Relaxed structures from a DFT study of interstitial H in amorphous In-Ga-Zn oxide (In:Ga:Zn = 4:2:3)

They can include metastable forms and reference structures, such as a clean host or a free molecule. Learned potentials proposed many of the starting structures, and made any amorphous part.

A periodic cell (Ga16HIn32O96Zn24, charge +1), relaxed in r2SCAN:
169
Lattice="13.0345 0 0 0 13.0345 0 0 0 13.0345" pbc="T T T"
In 12.51 6.528 0.054
In 8.171 4.208 0.348
O 12.571 4.4 0.251
O 10.741 7.779 0.278
O 0.265 1.205 0.562
O 5.8 0.266 0.736
O 7.659 8.51 0.792
In 3.226 5.541 0.93
Zn 9.07 7.059 0.92
O 8.195 11.534 0.93
O 6.276 3.375 0.974
H 12.554 4.149 1.191
In 12.065 12.534 1.322
Zn 1.679 8.519 1.358
O 8.365 1.363 1.47
O 4.811 9.972 1.466
O 3.126 0.875 1.647
Ga 6.591 1.65 1.608
Zn 11.398 9.047 1.614
O 12.445 10.588 1.739
In 6.183 11.486 1.718
O 12.96 7.596 1.834
Ga 1.391 1.15 2.003
O 11.31 2.812 1.987
O 8.671 5.444 2.027
O 2.934 7.218 2.168
O 2.077 10.128 2.257
O 3.457 4.205 2.463
Zn 5.29 3.9 2.609
Zn 7.843 8.975 2.692
Zn 9.214 11.374 2.725
O 9.848 9.432 2.771
In 9.768 1.777 2.907
O 0.511 12.781 2.928
O 10.521 12.804 3.018
O 5.717 1.912 3.227
Zn 3.726 10.349 3.22
Ga 0.736 10.913 3.217
Zn 4.154 0.702 3.324
O 1.152 2.398 3.302
O 7.414 10.781 3.346
O 4.923 11.952 3.444
Zn 12.415 3.214 3.536
Ga 7.839 5.655 3.643
In 0.088 6.82 3.769
Ga 3.29 7.547 3.93
O 7.561 7.493 3.863
O 6.274 4.763 4.028
O 0.482 4.838 4.096
In 2.496 3.944 4.248
O 8.488 2.713 4.309
O 4.409 8.897 4.469
O 12.676 10.054 4.52
O 11.089 2.098 4.694
O 11.361 7.323 4.671
O 1.575 7.849 4.73
In 10.729 9.326 4.682
O 2.169 11.013 4.723
Zn 1.121 1.085 4.809
Zn 6.181 11.224 4.772
O 3.08 0.895 4.912
O 3.388 5.971 4.923
In 6.453 2.571 5.093
O 8.789 5.348 5.205
In 11.156 12.931 5.181
O 9.916 11.177 5.253
O 4.261 3.341 5.413
Ga 9.843 3.457 5.358
O 11.215 4.7 5.583
Ga 7.569 8.024 5.625
Zn 3.31 12.162 5.696
Ga 10.277 6.362 5.829
O 0.018 0.05 5.926
O 1.453 2.973 5.926
In 5.154 5.309 5.874
In 1.237 9.579 5.877
O 7.049 9.781 6.005
O 9.374 8.235 6.114
O 6.873 0.843 6.237
In 0.039 4.381 6.409
O 4.988 11.395 6.357
O 6.15 7.187 6.486
Zn 2.496 6.737 6.617
In 4.986 9.166 6.563
In 3.179 2.087 6.821
O 6.517 3.875 6.78
In 8.672 10.896 6.863
O 2.918 8.675 7.018
O 10.238 0.156 7.116
O 9.295 3.233 7.13
Zn 8.106 5.04 7.222
O 0.846 6.049 7.276
O 2.901 0.001 7.499
In 8.46 1.243 7.608
O 3.928 5.69 7.635
O 9.71 6.163 7.615
O 0.447 10.472 7.574
In 0.962 12.444 7.702
In 5.597 12.889 7.723
O 4.846 1.889 8.15
O 7.743 12.242 8.232
O 12.245 3.863 8.311
Ga 9.86 7.989 8.268
O 11.71 7.972 8.345
O 9.296 9.807 8.466
Ga 6.057 3.379 8.606
Ga 10.466 3.635 8.572
Ga 11.154 0.403 8.735
O 2.288 2.776 8.733
O 5.105 9.296 8.738
Zn 2.836 4.671 8.924
O 7.003 5.164 8.855
O 12.945 0.668 8.96
Zn 12.795 9.444 9.009
In 3.001 8.938 9.105
O 10.159 1.855 9.248
O 7.264 2.059 9.187
Zn 0.411 2.601 9.239
In 5.239 6.298 9.209
In 12.987 6.453 9.181
O 1.16 8.156 9.732
O 5.114 12.464 9.712
O 4.721 4.156 9.815
Zn 3.699 1.952 9.852
O 2.312 10.778 9.902
O 10.696 12.101 9.87
O 9.619 4.316 9.995
O 9.353 7.596 10.032
In 8.74 11.339 9.979
O 1.356 5.122 10.059
O 3.641 7.198 10.114
Ga 6.048 9.177 10.309
In 8.289 5.843 10.415
Ga 3.485 12.041 10.441
O 6.59 7.358 10.464
Zn 6.374 0.596 10.668
In 8.714 2.471 10.746
O 12.295 9.866 10.846
O 2.627 0.629 10.982
O 7.27 10.332 10.985
O 12.066 6.717 11.104
O 8.187 0.322 11.185
O 0.038 2.499 11.237
In 10.788 8.424 11.226
Zn 2.148 7.303 11.293
O 5.011 1.79 11.418
O 7.251 3.875 11.472
Zn 1.095 10.328 11.52
Ga 11.423 11.53 11.479
Zn 0.775 0.674 11.598
In 1.296 4.113 11.84
O 9.922 10.37 11.792
O 5.081 8.953 11.9
In 5.198 3.864 11.959
O 0.115 11.967 12.057
O 3.831 11.642 12.239
O 8.138 6.165 12.498
O 2.237 9.077 12.54
O 9.658 2.953 12.563
O 3.143 3.732 12.634
In 6.282 7.365 12.636
Zn 8.214 10.051 12.713
O 10.805 0.094 12.784
In 3.935 0.654 12.829
O 1.575 6.16 12.752
In 11.574 2.348 12.921
Ga 3.903 9.926 12.923
Zn 8.825 0.098 13.02
O 5.062 5.773 13.003

A periodic cell (Ga16HIn32O96Zn24, charge +1), relaxed in HSE06:
169
Lattice="13.0345 0 0 0 13.0345 0 0 0 13.0345" pbc="T T T"
In 12.521 6.51 0.09
In 8.166 4.179 0.34
O 12.53 4.413 0.257
O 10.755 7.756 0.3
O 0.252 1.194 0.568
O 5.802 0.274 0.775
O 7.674 8.492 0.761
In 3.234 5.539 0.939
Zn 9.069 7.026 0.895
O 8.18 11.54 0.917
O 6.273 3.376 0.987
H 12.285 4.1 1.154
In 12.061 12.537 1.329
Zn 1.702 8.512 1.376
O 8.373 1.396 1.476
O 4.816 9.988 1.457
O 3.121 0.88 1.627
Ga 6.599 1.661 1.628
Zn 11.406 9.043 1.627
In 6.181 11.49 1.723
O 12.429 10.605 1.75
O 12.973 7.59 1.852
Ga 1.391 1.154 1.995
O 11.31 2.861 1.954
O 8.666 5.411 2.013
O 2.959 7.213 2.18
O 2.065 10.122 2.279
O 3.454 4.23 2.486
Zn 5.281 3.893 2.627
Zn 7.858 8.98 2.661
Zn 9.206 11.397 2.708
O 9.852 9.464 2.766
In 9.779 1.826 2.9
O 0.515 12.784 2.912
O 10.501 12.846 3.034
O 5.728 1.915 3.246
Zn 3.722 10.351 3.214
Ga 0.729 10.92 3.223
Zn 4.156 0.706 3.313
O 1.161 2.405 3.29
O 7.413 10.783 3.332
O 4.919 11.951 3.44
Zn 12.436 3.234 3.509
Ga 7.833 5.646 3.625
In 0.084 6.828 3.786
O 7.527 7.48 3.803
Ga 3.289 7.542 3.944
O 6.277 4.754 4.042
O 0.475 4.853 4.117
O 8.502 2.73 4.316
In 2.488 3.955 4.26
O 4.388 8.905 4.482
O 12.689 10.036 4.516
O 11.091 2.156 4.67
O 11.37 7.349 4.67
O 1.575 7.838 4.749
In 10.735 9.354 4.664
O 2.158 11.031 4.737
Zn 1.129 1.094 4.797
Zn 6.163 11.211 4.76
O 3.084 0.904 4.905
O 3.387 5.975 4.942
In 6.469 2.594 5.096
O 8.799 5.363 5.181
In 11.119 12.979 5.181
O 9.938 11.195 5.298
O 4.25 3.352 5.423
Ga 9.847 3.503 5.364
Ga 7.548 8.021 5.559
O 11.203 4.753 5.655
Zn 3.316 12.174 5.703
Ga 10.249 6.419 5.818
O 13.021 0.064 5.883
O 1.449 2.989 5.924
In 5.144 5.309 5.885
In 1.254 9.583 5.867
O 9.346 8.284 5.999
O 7.021 9.771 5.98
O 6.88 0.876 6.245
In 0.03 4.383 6.425
O 6.144 7.187 6.434
O 4.993 11.406 6.37
Zn 2.498 6.733 6.636
In 4.985 9.156 6.566
In 3.173 2.086 6.814
O 6.507 3.886 6.785
In 8.657 10.812 6.843
O 2.926 8.673 7.028
O 10.258 0.239 7.108
O 9.291 3.247 7.133
Zn 8.091 5.052 7.231
O 0.875 6.005 7.331
O 2.844 0.018 7.476
In 8.465 1.246 7.593
O 9.62 6.264 7.588
O 0.47 10.476 7.561
In 0.916 12.461 7.641
O 3.94 5.689 7.659
In 5.63 12.895 7.708
O 4.843 1.877 8.135
O 7.778 12.216 8.189
O 12.237 3.804 8.297
O 11.718 7.942 8.377
Ga 9.872 7.979 8.35
O 9.283 9.769 8.463
Ga 6.051 3.365 8.601
Ga 10.468 3.596 8.575
Ga 11.143 0.409 8.741
O 2.293 2.763 8.726
O 5.121 9.28 8.735
O 12.932 0.651 8.944
Zn 2.815 4.657 8.92
O 6.991 5.15 8.876
Zn 12.817 9.431 8.987
In 3.029 8.921 9.108
O 7.264 2.046 9.169
Zn 0.419 2.583 9.248
In 13.027 6.466 9.221
O 10.146 1.847 9.271
In 5.225 6.252 9.257
O 1.189 8.16 9.735
O 5.12 12.479 9.683
Zn 3.698 1.93 9.845
O 4.721 4.131 9.826
O 2.366 10.739 9.931
O 10.681 12.096 9.863
O 9.602 4.316 9.966
In 8.739 11.338 9.955
O 1.341 5.089 10.081
O 3.653 7.198 10.138
O 9.387 7.578 10.104
Ga 6.066 9.153 10.301
In 8.29 5.835 10.415
Ga 3.512 12.03 10.436
O 6.595 7.337 10.462
Zn 6.371 0.61 10.655
In 8.7 2.472 10.739
O 12.305 9.863 10.821
O 2.643 0.6 10.993
O 7.297 10.313 10.951
O 12.124 6.752 11.141
O 8.181 0.327 11.182
O 0.055 2.489 11.257
Zn 2.162 7.319 11.325
In 10.829 8.421 11.268
O 5.001 1.78 11.434
O 7.235 3.834 11.485
Zn 1.107 10.321 11.503
Ga 11.432 11.511 11.457
Zn 0.795 0.66 11.617
O 9.949 10.361 11.8
In 1.285 4.114 11.872
O 5.119 8.947 11.904
In 5.187 3.848 11.972
O 0.106 11.956 12.045
O 3.89 11.636 12.226
O 9.664 2.953 12.538
O 8.122 6.124 12.489
O 3.136 3.748 12.643
In 6.291 7.344 12.63
O 2.258 9.082 12.554
Zn 8.222 10.055 12.697
O 10.81 0.111 12.804
In 3.956 0.626 12.835
O 1.58 6.15 12.772
In 11.566 2.314 12.889
Ga 3.931 9.919 12.908
Zn 8.823 0.112 13.02
O 5.056 5.771 12.993

A periodic cell (Ga16HIn32O96Zn24, charge +1), relaxed in r2SCAN:
169
Lattice="13.0345 0 0 0 13.0345 0 0 0 13.0345" pbc="T T T"
O 5.133 5.729 0.032
In 12.54 6.417 0.107
In 8.207 4.242 0.342
O 10.782 7.714 0.282
O 12.857 4.383 0.487
O 0.141 1.224 0.58
O 5.787 0.293 0.764
O 7.64 8.472 0.844
In 3.244 5.553 0.923
Zn 9.095 7.083 0.945
O 8.152 11.449 0.912
O 6.388 3.351 1.018
Zn 1.697 8.521 1.347
In 12.106 12.467 1.279
O 4.846 9.971 1.484
O 3.092 0.888 1.605
O 8.374 1.178 1.594
Zn 11.436 9.025 1.578
Ga 6.628 1.629 1.659
O 12.527 10.53 1.727
In 6.184 11.509 1.737
O 12.987 7.614 1.828
Ga 1.356 1.161 1.958
O 11.167 2.919 2.053
O 8.624 5.501 2.07
O 2.977 7.235 2.166
O 2.126 10.108 2.281
O 3.515 4.203 2.442
Zn 5.352 3.946 2.586
Zn 9.235 11.32 2.64
Zn 7.812 9.019 2.717
Zn 12.697 3.741 2.759
O 9.867 9.367 2.755
In 9.885 1.589 2.895
O 0.55 12.774 2.91
O 10.612 12.635 2.997
O 1.117 2.471 3.2
Zn 3.763 10.35 3.239
Ga 0.771 10.901 3.218
Zn 4.105 0.701 3.276
O 5.696 1.924 3.252
O 7.435 10.825 3.377
O 4.928 11.976 3.468
H 7.99 3.523 3.678
Ga 7.821 5.831 3.682
In 0.114 6.945 3.78
Ga 3.32 7.563 3.927
O 6.296 4.843 4.012
O 0.574 4.968 3.954
O 7.624 7.624 4.004
O 8.364 2.789 4.183
In 2.508 3.961 4.198
O 4.453 8.899 4.482
O 12.685 10.015 4.518
Zn 1.031 1.167 4.729
O 11.36 7.285 4.75
In 10.741 9.261 4.667
O 2.163 11.012 4.733
O 10.656 1.74 4.836
O 1.626 7.887 4.764
Zn 6.22 11.259 4.805
O 3.023 0.923 4.867
O 3.402 5.974 4.904
In 6.213 2.433 5.215
O 8.759 5.354 5.225
In 11.138 12.757 5.249
Ga 9.859 3.332 5.343
O 11.227 4.561 5.345
O 9.905 11.036 5.282
O 4.228 3.339 5.416
Zn 3.291 12.199 5.669
O 1.442 2.999 5.847
Ga 7.588 8.047 5.797
O 0.003 0.09 5.905
In 5.147 5.32 5.865
Ga 10.328 6.211 5.862
In 1.241 9.605 5.917
O 7.102 9.813 6.105
O 6.919 0.773 6.244
In 0.004 4.364 6.326
O 4.975 11.41 6.346
O 9.378 8.001 6.372
Zn 2.468 6.729 6.602
O 6.123 7.195 6.565
In 4.982 9.199 6.57
In 3.107 2.077 6.815
O 6.467 3.845 6.761
O 2.921 8.679 7.026
In 8.713 11.012 6.953
O 9.221 3.179 7.064
Zn 8.094 4.978 7.145
O 0.776 6.06 7.196
O 10.186 12.954 7.217
O 2.866 0 7.474
O 3.901 5.678 7.612
O 0.416 10.506 7.595
In 8.495 1.226 7.677
O 9.978 5.742 7.651
In 0.913 12.493 7.697
In 5.59 12.866 7.748
O 4.837 1.878 8.093
O 12.209 3.816 8.201
Ga 9.903 8.065 8.263
O 7.683 12.263 8.325
Ga 10.4 3.914 8.447
O 11.732 7.982 8.375
O 9.326 9.857 8.509
Ga 6.046 3.37 8.601
O 2.282 2.749 8.714
O 5.108 9.292 8.748
Ga 11.125 0.396 8.81
O 7.042 5.175 8.787
O 12.921 0.697 8.994
Zn 2.87 4.649 8.953
O 10.099 1.871 9.15
In 5.269 6.332 9.128
In 3.007 8.929 9.106
Zn 12.82 9.463 9.057
O 7.241 2.07 9.212
In 13.006 6.43 9.17
Zn 0.376 2.692 9.258
O 1.168 8.133 9.721
O 5.065 12.509 9.728
Zn 3.674 1.889 9.824
O 4.755 4.189 9.786
O 9.378 7.521 9.946
O 2.314 10.751 9.926
O 1.3 5.004 9.996
In 8.736 11.325 10.043
O 10.685 12.096 9.953
O 9.662 4.294 10.052
O 3.643 7.16 10.078
Ga 6.035 9.157 10.327
In 8.283 5.803 10.403
O 6.595 7.337 10.462
Ga 3.46 12.031 10.471
Zn 6.38 0.628 10.648
In 8.779 2.458 10.745
O 12.309 9.823 10.909
O 2.593 0.617 11.002
O 7.222 10.337 11.009
O 12.098 6.636 11.123
O 8.178 0.338 11.21
In 10.815 8.32 11.215
O 0.027 2.546 11.253
Zn 2.196 7.395 11.313
O 4.997 1.811 11.392
O 7.279 3.884 11.468
Ga 11.386 11.454 11.549
Zn 0.69 0.701 11.56
Zn 1.099 10.358 11.564
O 9.882 10.208 11.744
In 5.216 3.874 11.929
In 1.296 4.171 11.885
O 5.066 8.904 11.915
O 0.122 11.975 12.066
O 3.871 11.645 12.254
O 8.197 6.185 12.487
O 2.264 9.113 12.548
O 9.669 2.897 12.627
O 3.179 3.774 12.604
In 6.301 7.338 12.643
O 1.642 6.243 12.731
Zn 8.201 9.972 12.706
In 3.941 0.671 12.81
O 10.718 12.791 12.82
Ga 3.936 9.933 12.944
Zn 8.806 0.036 13.032
In 11.678 2.679 13.021

A periodic cell (Ga16HIn32O96Zn24, charge +1), relaxed in HSE06:
169
Lattice="13.0345 0 0 0 13.0345 0 0 0 13.0345" pbc="T T T"
In 11.69 2.744 0.007
O 5.137 5.73 0.025
In 12.564 6.449 0.084
In 8.203 4.236 0.334
O 10.798 7.715 0.267
O 12.841 4.431 0.353
O 0.082 1.238 0.602
O 5.758 0.305 0.824
O 7.651 8.452 0.827
In 3.252 5.552 0.923
Zn 9.108 7.065 0.91
O 8.12 11.441 0.903
O 6.399 3.361 1.046
Zn 1.727 8.496 1.346
In 12.093 12.46 1.282
O 4.842 9.992 1.48
O 3.054 0.916 1.587
O 8.365 1.181 1.593
Zn 11.445 9.014 1.583
Ga 6.626 1.643 1.682
O 12.513 10.537 1.74
In 6.177 11.512 1.749
O 12.992 7.6 1.838
Ga 1.32 1.182 1.959
O 8.623 5.498 2.048
O 11.156 2.97 2.077
O 3.007 7.223 2.179
O 2.116 10.074 2.309
O 3.509 4.219 2.457
Zn 5.347 3.952 2.611
Zn 9.226 11.323 2.62
Zn 7.826 9.008 2.704
O 9.877 9.38 2.76
In 9.87 1.614 2.873
O 0.549 12.766 2.886
Zn 12.595 3.69 3.013
O 10.583 12.662 3
Zn 4.096 0.703 3.249
O 1.092 2.467 3.227
Zn 3.76 10.345 3.233
Ga 0.764 10.893 3.211
O 5.692 1.932 3.274
O 7.43 10.815 3.366
O 4.921 11.975 3.474
H 7.93 3.512 3.712
Ga 7.842 5.823 3.669
In 0.115 6.956 3.79
Ga 3.33 7.554 3.938
O 6.311 4.858 4.02
O 0.582 4.987 4.001
O 7.665 7.614 4.002
O 8.339 2.78 4.185
In 2.507 3.971 4.208
O 4.447 8.903 4.493
O 12.716 9.948 4.496
Zn 1.054 1.136 4.728
In 10.765 9.268 4.653
O 2.146 11.034 4.742
O 10.644 1.773 4.802
O 11.358 7.286 4.751
O 1.636 7.86 4.783
Zn 6.208 11.238 4.797
O 3.035 0.929 4.86
O 3.42 5.972 4.917
In 6.189 2.427 5.237
O 8.797 5.311 5.197
In 11.09 12.8 5.239
Ga 9.834 3.356 5.335
O 11.259 4.537 5.337
O 9.945 11.024 5.312
O 4.226 3.344 5.429
Zn 3.307 12.204 5.663
Ga 7.596 8.049 5.787
O 12.996 0.085 5.866
O 1.452 3.013 5.855
In 5.156 5.325 5.872
Ga 10.341 6.195 5.856
In 1.27 9.598 5.9
O 7.114 9.815 6.099
O 6.908 0.788 6.263
In 0.009 4.352 6.373
O 9.37 7.965 6.391
O 4.983 11.41 6.358
O 6.127 7.205 6.534
Zn 2.474 6.724 6.61
In 4.994 9.192 6.576
In 3.1 2.075 6.815
O 6.464 3.852 6.763
In 8.715 11.011 6.945
O 2.938 8.678 7.025
O 9.222 3.158 7.058
Zn 8.108 4.958 7.156
O 0.791 6.037 7.23
O 10.159 12.973 7.205
O 2.817 0.016 7.445
O 3.918 5.676 7.625
O 9.996 5.691 7.629
O 0.454 10.499 7.573
In 0.878 12.492 7.636
In 8.48 1.231 7.686
In 5.603 12.863 7.746
O 4.83 1.876 8.081
O 12.203 3.745 8.196
Ga 9.917 8.085 8.255
O 7.687 12.254 8.312
Ga 10.403 3.888 8.443
O 11.741 7.986 8.361
O 9.338 9.867 8.492
Ga 6.038 3.368 8.597
O 2.278 2.739 8.72
O 5.116 9.33 8.743
Ga 11.095 0.39 8.806
O 7.037 5.176 8.792
O 12.89 0.661 8.946
Zn 2.86 4.627 8.934
Zn 12.828 9.472 9.037
In 3.023 8.954 9.091
O 10.076 1.861 9.155
O 7.232 2.074 9.209
In 5.257 6.298 9.165
In 0.006 6.476 9.182
Zn 0.366 2.627 9.259
O 1.194 8.164 9.713
O 5.046 12.555 9.711
Zn 3.669 1.863 9.824
O 4.759 4.184 9.793
O 9.398 7.512 9.925
O 2.343 10.746 9.944
O 9.643 4.282 10.036
O 1.333 5.062 10.005
In 8.73 11.307 10.026
O 10.654 12.105 9.961
O 3.681 7.221 10.082
Ga 6.031 9.141 10.32
In 8.295 5.807 10.384
O 6.597 7.328 10.457
Ga 3.469 12.034 10.48
Zn 6.372 0.659 10.644
In 8.776 2.459 10.755
O 12.301 9.835 10.886
O 2.595 0.602 11.028
O 7.224 10.326 10.978
O 12.124 6.685 11.109
O 8.164 0.367 11.22
In 10.818 8.327 11.203
O 0.058 2.534 11.252
Zn 2.225 7.413 11.312
O 4.978 1.813 11.419
O 7.269 3.854 11.486
Ga 11.373 11.445 11.544
Zn 0.691 0.7 11.598
Zn 1.095 10.362 11.551
O 9.871 10.185 11.719
In 5.21 3.871 11.936
In 1.299 4.192 11.857
O 5.105 8.902 11.933
O 0.105 11.974 12.07
O 3.919 11.649 12.248
O 8.197 6.163 12.46
O 9.687 2.913 12.628
O 3.173 3.814 12.593
In 6.315 7.32 12.634
O 2.282 9.135 12.552
O 1.666 6.281 12.746
Zn 8.188 9.972 12.689
In 3.943 0.656 12.824
O 10.693 12.712 12.846
Ga 3.956 9.934 12.932
Zn 8.793 0.027 13.029

A periodic cell (Ga16HIn32O96Zn24, charge +1), relaxed in r2SCAN:
169
Lattice="13.0345 0 0 0 13.0345 0 0 0 13.0345" pbc="T T T"
In 12.531 6.41 0.127
O 10.768 7.713 0.296
In 8.206 4.188 0.356
O 12.842 4.364 0.541
O 0.186 1.198 0.567
O 5.79 0.274 0.746
O 7.649 8.477 0.791
In 3.247 5.576 0.932
Zn 9.08 7.05 0.929
O 8.163 11.48 0.928
O 6.323 3.351 0.974
In 12.037 12.545 1.348
Zn 1.693 8.565 1.353
O 8.384 1.282 1.505
O 4.797 9.975 1.465
O 3.112 0.856 1.612
Ga 6.62 1.631 1.621
Zn 11.412 9.052 1.565
In 6.168 11.489 1.716
O 12.978 7.655 1.805
O 12.435 10.601 1.815
Ga 1.381 1.16 1.955
O 8.682 5.437 2.038
O 11.253 2.756 2.082
O 2.918 7.245 2.194
O 2.048 10.149 2.317
O 3.506 4.245 2.459
Zn 12.787 3.753 2.604
Zn 5.328 3.901 2.585
Zn 7.806 8.957 2.681
O 9.836 9.384 2.731
Zn 9.193 11.335 2.708
In 9.77 1.678 2.97
O 0.513 12.835 2.959
O 10.536 12.728 3.071
O 5.728 1.912 3.233
O 1.157 2.476 3.194
Zn 3.719 10.374 3.212
Zn 4.148 0.721 3.289
O 7.385 10.755 3.339
Ga 0.719 10.965 3.268
O 4.906 11.965 3.449
Ga 7.828 5.655 3.635
In 0.135 6.91 3.726
O 0.562 4.945 3.928
O 7.535 7.485 3.866
O 6.272 4.764 4.035
Ga 3.265 7.608 3.953
In 2.517 3.982 4.22
O 8.488 2.738 4.264
O 4.406 8.941 4.48
In 10.678 9.286 4.649
Zn 1.112 1.143 4.718
O 11.434 7.349 4.716
O 1.541 8.005 4.707
O 12.52 10.366 4.669
H 11.809 2.143 4.792
O 2.106 11.063 4.772
Zn 6.173 11.208 4.767
O 3.061 0.93 4.872
O 10.891 1.881 4.936
O 3.347 6.032 4.95
In 6.456 2.578 5.1
O 8.788 5.355 5.205
O 9.763 11.08 5.206
In 11.261 12.551 5.225
Ga 9.762 3.534 5.343
O 4.257 3.365 5.401
O 11.219 4.674 5.474
Ga 7.549 8.012 5.631
Zn 3.32 12.2 5.672
Ga 10.3 6.36 5.814
O 0.019 0.191 5.944
O 1.444 3.022 5.856
In 5.134 5.323 5.869
In 1.18 9.65 5.943
O 7.028 9.763 6.02
O 9.364 8.174 6.088
O 6.922 0.848 6.232
O 4.987 11.416 6.349
In 0.022 4.405 6.355
O 6.13 7.179 6.496
In 4.97 9.182 6.569
Zn 2.486 6.748 6.667
In 3.167 2.113 6.792
O 6.517 3.896 6.771
In 8.64 10.879 6.901
O 2.889 8.698 7.028
O 9.274 3.228 7.114
Zn 8.116 5.048 7.237
O 0.79 6.087 7.236
O 10.264 12.975 7.152
O 2.912 0.029 7.472
In 8.523 1.188 7.609
O 3.917 5.686 7.643
O 9.772 6.125 7.606
O 0.382 10.556 7.624
In 0.969 12.528 7.708
In 5.616 12.912 7.707
O 4.857 1.901 8.111
O 12.231 3.818 8.229
Ga 9.875 7.943 8.297
O 7.73 12.224 8.263
O 11.719 7.986 8.433
Ga 10.468 3.59 8.541
O 9.254 9.738 8.468
Ga 6.081 3.361 8.594
O 2.304 2.757 8.693
O 5.111 9.261 8.736
Ga 11.175 0.322 8.757
O 7.027 5.153 8.859
O 12.949 0.693 9.02
Zn 2.873 4.649 8.969
In 3.016 8.922 9.117
Zn 12.806 9.476 9.072
O 10.138 1.787 9.175
O 7.284 2.039 9.173
In 5.258 6.298 9.195
In 13.013 6.441 9.208
Zn 0.429 2.692 9.272
O 1.169 8.151 9.74
O 5.102 12.488 9.685
Zn 3.704 1.922 9.82
O 4.751 4.157 9.808
O 2.336 10.761 9.903
O 10.715 12.035 9.907
O 9.652 4.255 9.991
O 1.295 4.985 10.01
O 9.379 7.516 10.047
In 8.763 11.278 9.994
O 3.621 7.146 10.1
Ga 6.059 9.161 10.307
In 8.307 5.778 10.433
Ga 3.486 12.049 10.428
O 6.606 7.344 10.458
Zn 6.391 0.591 10.639
In 8.752 2.424 10.753
O 12.319 9.816 10.935
O 2.613 0.628 10.972
O 7.237 10.348 10.992
O 8.194 0.319 11.194
O 12.108 6.625 11.152
In 10.833 8.33 11.241
O 0.036 2.549 11.264
Zn 2.181 7.401 11.336
O 5.02 1.789 11.39
Zn 0.712 0.695 11.54
O 7.287 3.844 11.474
Zn 1.117 10.373 11.536
Ga 11.404 11.472 11.551
O 9.896 10.242 11.753
In 1.303 4.162 11.907
O 5.071 8.916 11.884
In 5.22 3.854 11.953
O 0.136 11.979 12.031
O 3.88 11.652 12.216
O 8.161 6.138 12.503
O 9.708 2.934 12.581
O 3.177 3.753 12.633
In 6.301 7.341 12.623
O 2.261 9.123 12.551
O 1.63 6.224 12.742
Zn 8.215 10.007 12.705
In 3.941 0.667 12.801
O 10.744 12.854 12.803
Ga 3.94 9.941 12.9
Zn 8.816 0.043 13.025
In 11.679 2.614 13.022
O 5.102 5.752 13.029
